Relaxed structures: Fdd2 Sr3P4(010) on P-3m1 CaMg2N2(0001)

2 cells of Sr3P4(010) on 8 of CaMg2N2(0001), with [001] along [1-100]; the film is strained by +4.5% and −1.2% in the plane and −1.0% along its normal. The learned potential PET-MAD placed the film on the substrate, for up to three pairs of terminations. DFT then relaxed up to 6 Å on each side of the interface, with the rest of the substrate held and the rest of the film rigid, and the same atoms of each slab alone.

The interface (24 Ca, 48 Mg, 48 N, 48 P and 36 Sr atoms), relaxed in r2SCAN+rVV10:
204
Lattice="0 6.1023 0 -14.0926 0 0 0 0 56" pbc="T T F"
Mg -12.331 1.019 6.517
Mg -8.808 1.019 6.517
Mg -5.285 1.019 6.517
Mg -1.761 1.019 6.517
Mg -10.569 4.07 6.517
Mg -7.046 4.07 6.517
Mg -3.523 4.07 6.517
Mg 0 4.07 6.517
N -10.569 2.035 7.109
N -7.046 2.035 7.109
N -3.522 2.035 7.109
N 0.001 2.035 7.109
N -12.33 5.086 7.109
N -8.807 5.086 7.109
N -5.284 5.086 7.109
N -1.761 5.086 7.109
Ca -14.086 0.004 8.71
Ca -10.563 0.004 8.71
Ca -7.04 0.004 8.71
Ca -3.517 0.004 8.71
Ca -12.324 3.055 8.71
Ca -8.801 3.055 8.71
Ca -5.278 3.055 8.71
Ca -1.755 3.055 8.71
N -12.33 1.017 10.336
N -8.807 1.017 10.336
N -5.284 1.017 10.336
N -1.761 1.017 10.336
N -10.569 4.068 10.336
N -7.045 4.068 10.336
N -3.522 4.068 10.336
N 0.001 4.068 10.336
Mg -10.569 2.034 10.881
Mg -7.046 2.034 10.881
Mg -3.523 2.034 10.881
Mg 0.001 2.034 10.881
Mg -12.33 5.085 10.881
Mg -8.807 5.085 10.881
Mg -5.284 5.085 10.881
Mg -1.761 5.085 10.881
Mg -12.331 1.017 12.57
Mg -8.808 1.017 12.57
Mg -5.285 1.017 12.57
Mg -1.762 1.017 12.57
Mg -10.569 4.068 12.57
Mg -7.046 4.068 12.57
Mg -3.523 4.068 12.57
Mg 0 4.068 12.57
N -10.569 2.034 13.129
N -7.046 2.034 13.129
N -3.523 2.034 13.129
N 0 2.034 13.129
N -12.331 5.085 13.129
N -8.808 5.085 13.129
N -5.285 5.085 13.129
N -1.762 5.085 13.129
Ca -10.569 0 14.745
Ca -7.046 0 14.745
Ca -3.523 0 14.745
Ca 0 0 14.745
Ca -12.331 3.051 14.745
Ca -8.808 3.051 14.745
Ca -5.285 3.051 14.745
Ca -1.762 3.051 14.745
N -12.331 1.017 16.362
N -8.808 1.017 16.362
N -5.285 1.017 16.362
N -1.762 1.017 16.362
N -10.569 4.068 16.362
N -7.046 4.068 16.362
N -3.523 4.068 16.362
N 0 4.068 16.362
Mg -10.569 2.034 16.92
Mg -7.046 2.034 16.92
Mg -3.523 2.034 16.92
Mg 0 2.034 16.92
Mg -12.331 5.085 16.92
Mg -8.808 5.085 16.92
Mg -5.285 5.085 16.92
Mg -1.762 5.085 16.92
Mg -12.338 1.022 18.612
Mg -8.822 1.026 18.628
Mg -5.28 1.023 18.607
Mg -1.76 1.004 18.614
Mg -14.084 4.091 18.631
Mg -10.55 4.077 18.625
Mg -7.052 4.05 18.62
Mg -3.537 4.053 18.595
N -10.577 2.045 19.17
N -7.042 2.027 19.181
N -3.518 2.026 19.169
N -0.013 2.037 19.168
N -12.318 5.1 19.162
N -8.789 5.087 19.184
N -5.29 5.076 19.166
N -1.786 5.082 19.164
Ca -7.037 0.03 20.718
Ca -1.739 3.104 20.713
Ca -3.604 6.025 20.747
Ca -10.609 0.037 20.804
Ca -5.257 3.002 20.821
Ca -12.313 3.09 20.761
Ca -14.059 0.034 20.855
Ca -8.819 3.019 20.875
N -0.036 4.122 22.103
N -5.222 0.947 22.193
N -8.817 1.033 22.262
N -3.554 4.006 22.336
N -12.334 1.033 22.404
N -10.577 4.086 22.402
N -7.105 3.976 22.825
N -1.659 0.978 22.947
Mg -8.864 5.192 22.919
Mg -6.96 1.794 23.036
Mg -3.513 1.974 22.98
Mg -13.97 2.26 23.017
Mg -1.803 4.946 22.978
Mg -12.386 5.041 23.047
Mg -10.588 2.049 23.083
Mg -5.283 5.095 23.107
P -13.675 3.692 25.313
Sr -0.846 0.718 25.397
Sr -7.751 3.727 25.399
P -6.819 0.744 25.506
P -10.411 2.27 26.646
P -3.324 5.402 26.643
P -5.56 5.403 26.669
P -12.637 2.325 26.783
Sr -4.582 2.286 26.921
Sr -11.593 5.297 26.875
P -9.315 3.716 28.03
P -2.275 0.729 28.066
Sr -1.021 3.864 28.104
Sr -8.126 0.772 28.161
Sr -11.596 2.364 29.634
Sr -4.547 5.419 29.617
P -5.819 2.268 29.701
P -12.866 5.322 29.696
P -6.895 0.818 31.009
Sr -1.011 0.776 31.027
Sr -8.057 3.827 31.027
P -13.942 3.869 31.009
P -9.165 0.798 31.055
P -2.118 3.849 31.055
P -10.281 2.244 32.358
Sr -4.465 2.358 32.414
P -3.234 5.295 32.358
Sr -11.512 5.41 32.414
Sr -7.986 0.83 33.934
Sr -0.94 3.881 33.934
P -13.806 0.719 33.992
P -6.76 3.77 33.992
Sr -11.585 2.304 35.321
P -5.639 2.323 35.296
P -3.371 2.341 35.343
P -12.686 5.375 35.296
P -10.417 5.393 35.343
Sr -4.538 5.355 35.321
P -9.346 0.75 36.659
Sr -1.047 0.841 36.715
P -2.3 3.801 36.659
Sr -8.093 3.892 36.715
Sr -4.572 2.369 38.227
Sr -11.619 5.42 38.227
P -12.87 2.273 38.28
P -5.824 5.325 38.28
P -13.942 0.818 39.6
Sr -8.057 0.776 39.618
P -2.118 0.798 39.645
P -9.165 3.849 39.645
Sr -1.011 3.827 39.618
P -6.895 3.869 39.6
P -3.234 2.244 40.949
P -10.281 5.295 40.949
Sr -11.512 2.358 41.005
Sr -4.465 5.41 41.005
Sr -0.94 0.83 42.525
Sr -7.986 3.881 42.525
P -6.76 0.719 42.583
P -13.806 3.77 42.583
P -12.686 2.323 43.887
P -10.417 2.341 43.934
Sr -4.538 2.304 43.912
Sr -11.585 5.355 43.912
P -5.639 5.375 43.887
P -3.371 5.393 43.934
P -2.297 0.742 45.246
P -9.343 3.793 45.246
Sr -8.08 0.84 45.329
Sr -1.033 3.892 45.329
Sr -11.652 2.325 46.819
Sr -4.605 5.376 46.819
P -5.788 2.254 46.903
P -12.834 5.305 46.903
Sr -1.085 0.744 48.047
Sr -8.132 3.796 48.047
P -9.117 0.852 48.248
P -2.071 3.903 48.248
P -6.862 0.857 48.338
P -13.908 3.908 48.338
Sr -4.28 2.235 49.497
Sr -11.326 5.286 49.497
P -10.318 2.205 49.552
P -3.272 5.256 49.552

The strained slab of Fdd2 Sr3P4(010) alone (48 P and 36 Sr atoms), relaxed in r2SCAN+rVV10:
84
Lattice="0 6.1023 0 -14.0926 0 0 0 0 38.4" pbc="T T F"
P -6.798 0.677 7.126
P -13.844 3.727 7.126
Sr -0.784 0.669 7.154
Sr -7.83 3.72 7.154
P -12.68 2.349 8.443
P -10.427 2.323 8.35
P -5.634 5.4 8.443
P -3.381 5.374 8.35
Sr -4.616 2.244 8.62
Sr -11.663 5.294 8.62
P -2.272 0.696 9.751
P -9.319 3.747 9.751
Sr -8.126 0.779 9.854
Sr -1.08 3.83 9.854
Sr -11.612 2.355 11.341
Sr -4.566 5.406 11.341
P -5.837 2.256 11.433
P -12.884 5.307 11.433
P -6.914 0.803 12.738
P -13.961 3.854 12.738
P -9.184 0.783 12.784
Sr -1.03 0.762 12.756
Sr -8.076 3.813 12.756
P -2.137 3.834 12.784
P -10.3 2.229 14.087
Sr -4.484 2.344 14.143
P -3.253 5.28 14.087
Sr -11.531 5.395 14.143
P -13.825 0.704 15.721
Sr -8.005 0.815 15.663
P -6.779 3.755 15.721
Sr -0.959 3.866 15.663
P -5.658 2.309 17.025
P -12.705 5.36 17.025
Sr -11.604 2.29 17.05
P -3.39 2.327 17.072
Sr -4.557 5.341 17.05
P -10.436 5.378 17.072
P -9.365 0.735 18.387
Sr -1.066 0.827 18.443
P -2.319 3.786 18.387
Sr -8.112 3.878 18.443
P -12.889 2.259 20.009
Sr -4.591 2.354 19.956
P -5.843 5.31 20.009
Sr -11.638 5.405 19.956
P -13.961 0.803 21.329
Sr -8.076 0.762 21.346
Sr -1.03 3.813 21.346
P -6.914 3.854 21.329
P -2.137 0.783 21.374
P -9.184 3.834 21.374
P -3.253 2.229 22.678
Sr -11.531 2.344 22.734
P -10.3 5.28 22.678
Sr -4.484 5.395 22.734
P -6.779 0.704 24.312
Sr -0.959 0.815 24.254
P -13.825 3.755 24.312
Sr -8.005 3.866 24.254
P -12.705 2.309 25.616
Sr -4.557 2.29 25.641
Sr -11.604 5.341 25.641
P -5.658 5.36 25.616
P -10.436 2.327 25.663
P -3.39 5.378 25.663
P -2.316 0.727 26.975
P -9.362 3.778 26.975
Sr -8.099 0.826 27.058
Sr -1.052 3.877 27.058
Sr -11.671 2.31 28.548
Sr -4.624 5.361 28.548
P -5.807 2.239 28.632
P -12.853 5.29 28.632
Sr -1.104 0.73 29.775
Sr -8.151 3.781 29.775
P -9.136 0.837 29.976
P -2.09 3.888 29.976
P -6.881 0.842 30.067
P -13.927 3.893 30.067
Sr -4.299 2.22 31.226
Sr -11.345 5.271 31.226
P -10.337 2.19 31.281
P -3.291 5.241 31.281
